Relaxed structures: Fm-3m CrN(100) on Pca21 PtGeSe(010)

2 cells of CrN(100) on 1 of PtGeSe(010), with [01-1] along [001]; the film is strained by +4.2% and +1.1% in the plane and −2.9% along its normal. The learned potential PET-MAD placed the film on the substrate, for up to three pairs of terminations. DFT then relaxed up to 6 Å on each side of the interface, with the rest of the substrate held and the rest of the film rigid, and the same atoms of each slab alone.

The interface (44 Cr, 16 Ge, 44 N, 16 Pt and 16 Se atoms), relaxed in r2SCAN+rVV10:
136
Lattice="6.0099 0 0 0 6.0374 0 0 0 60.48" pbc="T T F"
Se 0.707 3.715 7.473
Se 3.711 5.343 7.475
Pt 2.983 3.028 8.353
Pt 5.991 6.031 8.351
Ge 2.283 0.704 8.887
Ge 5.288 2.317 8.887
Ge 2.249 3.743 10.532
Ge 5.253 5.313 10.529
Pt 6.002 3.059 11.185
Pt 2.996 5.999 11.185
Se 0.676 0.713 11.93
Se 3.685 2.306 11.931
Se 0.693 3.721 13.607
Se 3.698 5.335 13.607
Pt 0.022 0.053 14.359
Pt 3.027 2.965 14.359
Ge 2.297 0.715 15.06
Ge 5.302 2.304 15.06
Ge 2.297 3.734 16.584
Ge 5.302 5.322 16.584
Pt 0.022 3.072 17.285
Pt 3.027 5.984 17.285
Se 0.693 0.702 18.037
Se 3.698 2.316 18.037
Se 0.693 3.721 19.7
Se 3.698 5.335 19.7
Pt 0.022 0.053 20.451
Pt 3.027 2.965 20.451
Ge 2.297 0.715 21.152
Ge 5.302 2.304 21.152
Ge 2.297 3.734 22.677
Ge 5.302 5.322 22.677
Pt 0.022 3.072 23.378
Pt 3.027 5.984 23.378
Se 0.693 0.702 24.13
Se 3.698 2.316 24.13
Se 0.691 3.72 25.799
Se 3.696 5.336 25.799
Pt 0.008 0.032 26.559
Pt 3.014 2.987 26.559
Ge 2.263 0.741 27.202
Ge 5.268 2.279 27.202
Ge 2.304 3.755 28.823
Ge 5.308 5.299 28.822
Pt 0.043 3.032 29.423
Pt 3.048 6.022 29.422
Se 0.769 0.658 30.192
Se 3.774 2.358 30.193
Cr 0.657 0.047 32.651
Cr 0.649 3.049 32.711
Cr 3.662 2.967 32.651
N 2.146 4.526 32.678
N 5.151 4.526 32.678
Cr 3.654 6.002 32.711
N 2.148 1.509 32.766
N 5.153 1.505 32.766
Cr 2.234 1.513 34.719
Cr 5.239 1.501 34.719
N 0.748 3.023 34.687
N 3.735 3.022 34.713
Cr 2.24 4.519 34.695
Cr 5.245 4.533 34.695
N 0.731 6.03 34.713
N 3.753 6.028 34.687
N 2.335 1.506 36.795
N 5.34 1.508 36.795
Cr 0.84 3.018 36.775
Cr 3.849 3.016 36.757
N 2.334 4.527 36.775
N 5.339 4.525 36.775
Cr 0.845 6.035 36.757
Cr 3.845 6.034 36.775
Cr 2.429 1.507 38.821
Cr 5.434 1.507 38.821
N 0.926 3.016 38.821
N 3.931 3.016 38.821
Cr 2.429 4.525 38.821
Cr 5.434 4.525 38.821
N 0.926 6.035 38.821
N 3.931 6.035 38.821
N 2.538 1.507 40.832
N 5.543 1.507 40.832
Cr 1.035 3.016 40.832
Cr 4.04 3.016 40.832
N 2.538 4.525 40.832
N 5.543 4.525 40.832
Cr 1.035 6.035 40.832
Cr 4.04 6.035 40.832
Cr 2.647 1.507 42.843
Cr 5.651 1.507 42.843
N 1.144 3.016 42.843
N 4.149 3.016 42.843
Cr 2.647 4.525 42.843
Cr 5.651 4.525 42.843
N 1.144 6.035 42.843
N 4.149 6.035 42.843
N 2.755 1.507 44.855
N 5.76 1.507 44.855
Cr 1.253 3.016 44.855
Cr 4.258 3.016 44.855
N 2.755 4.525 44.855
N 5.76 4.525 44.855
Cr 1.253 6.035 44.855
Cr 4.258 6.035 44.855
Cr 2.864 1.507 46.866
Cr 5.869 1.507 46.866
N 1.362 3.016 46.866
N 4.367 3.016 46.866
Cr 2.864 4.525 46.866
Cr 5.869 4.525 46.866
N 1.362 6.035 46.866
N 4.367 6.035 46.866
N 2.973 1.507 48.877
N 5.978 1.507 48.877
Cr 1.47 3.016 48.877
Cr 4.475 3.016 48.877
N 2.973 4.525 48.877
N 5.978 4.525 48.877
Cr 1.47 6.035 48.877
Cr 4.475 6.035 48.877
Cr 0.077 1.507 50.888
Cr 3.082 1.507 50.888
N 1.579 3.016 50.888
N 4.584 3.016 50.888
Cr 0.077 4.525 50.888
Cr 3.082 4.525 50.888
N 1.579 6.035 50.888
N 4.584 6.035 50.888
N 0.186 1.507 52.9
N 3.191 1.507 52.9
Cr 1.688 3.016 52.9
Cr 4.693 3.016 52.9
N 0.186 4.525 52.9
N 3.191 4.525 52.9
Cr 1.688 6.035 52.9
Cr 4.693 6.035 52.9

The strained slab of Fm-3m CrN(100) alone (44 Cr and 44 N atoms), relaxed in r2SCAN+rVV10:
88
Lattice="6.0099 0 0 0 6.0374 0 0 0 33.6" pbc="T T F"
N 2.119 1.503 6.648
N 5.124 1.503 6.648
N 2.119 4.522 6.648
N 5.124 4.522 6.648
Cr 0.539 3.012 6.7
Cr 3.544 3.013 6.7
Cr 0.539 6.031 6.7
Cr 3.544 6.031 6.7
Cr 2.159 1.504 8.677
Cr 5.164 1.504 8.677
N 0.726 3.013 8.651
N 3.731 3.013 8.651
Cr 2.159 4.522 8.677
Cr 5.164 4.522 8.677
N 0.726 6.032 8.651
N 3.731 6.032 8.651
N 2.304 1.504 10.738
N 5.309 1.504 10.738
Cr 0.787 3.014 10.739
Cr 3.792 3.014 10.739
N 2.304 4.523 10.738
N 5.309 4.523 10.738
Cr 0.787 6.032 10.739
Cr 3.792 6.032 10.739
Cr 2.397 1.505 12.777
Cr 5.402 1.505 12.777
N 0.895 3.014 12.777
N 3.9 3.014 12.777
Cr 2.397 4.524 12.777
Cr 5.402 4.524 12.777
N 0.895 6.033 12.777
N 3.9 6.033 12.777
N 2.506 1.505 14.789
N 5.511 1.505 14.789
Cr 1.004 3.014 14.789
Cr 4.009 3.014 14.789
N 2.506 4.524 14.789
N 5.511 4.524 14.789
Cr 1.004 6.033 14.789
Cr 4.009 6.033 14.789
Cr 2.615 1.505 16.8
Cr 5.62 1.505 16.8
N 1.112 3.014 16.8
N 4.117 3.014 16.8
Cr 2.615 4.524 16.8
Cr 5.62 4.524 16.8
N 1.112 6.033 16.8
N 4.117 6.033 16.8
N 2.724 1.505 18.811
N 5.729 1.505 18.811
Cr 1.221 3.014 18.811
Cr 4.226 3.014 18.811
N 2.724 4.524 18.811
N 5.729 4.524 18.811
Cr 1.221 6.033 18.811
Cr 4.226 6.033 18.811
Cr 2.833 1.505 20.823
Cr 5.838 1.505 20.823
N 1.33 3.014 20.823
N 4.335 3.014 20.823
Cr 2.833 4.524 20.823
Cr 5.838 4.524 20.823
N 1.33 6.033 20.823
N 4.335 6.033 20.823
N 2.941 1.505 22.834
N 5.946 1.505 22.834
Cr 1.439 3.014 22.834
Cr 4.444 3.014 22.834
N 2.941 4.524 22.834
N 5.946 4.524 22.834
Cr 1.439 6.033 22.834
Cr 4.444 6.033 22.834
Cr 0.045 1.505 24.845
Cr 3.05 1.505 24.845
N 1.548 3.014 24.845
N 4.553 3.014 24.845
Cr 0.045 4.524 24.845
Cr 3.05 4.524 24.845
N 1.548 6.033 24.845
N 4.553 6.033 24.845
N 0.154 1.505 26.856
N 3.159 1.505 26.856
Cr 1.657 3.014 26.856
Cr 4.662 3.014 26.856
N 0.154 4.524 26.856
N 3.159 4.524 26.856
Cr 1.657 6.033 26.856
Cr 4.662 6.033 26.856
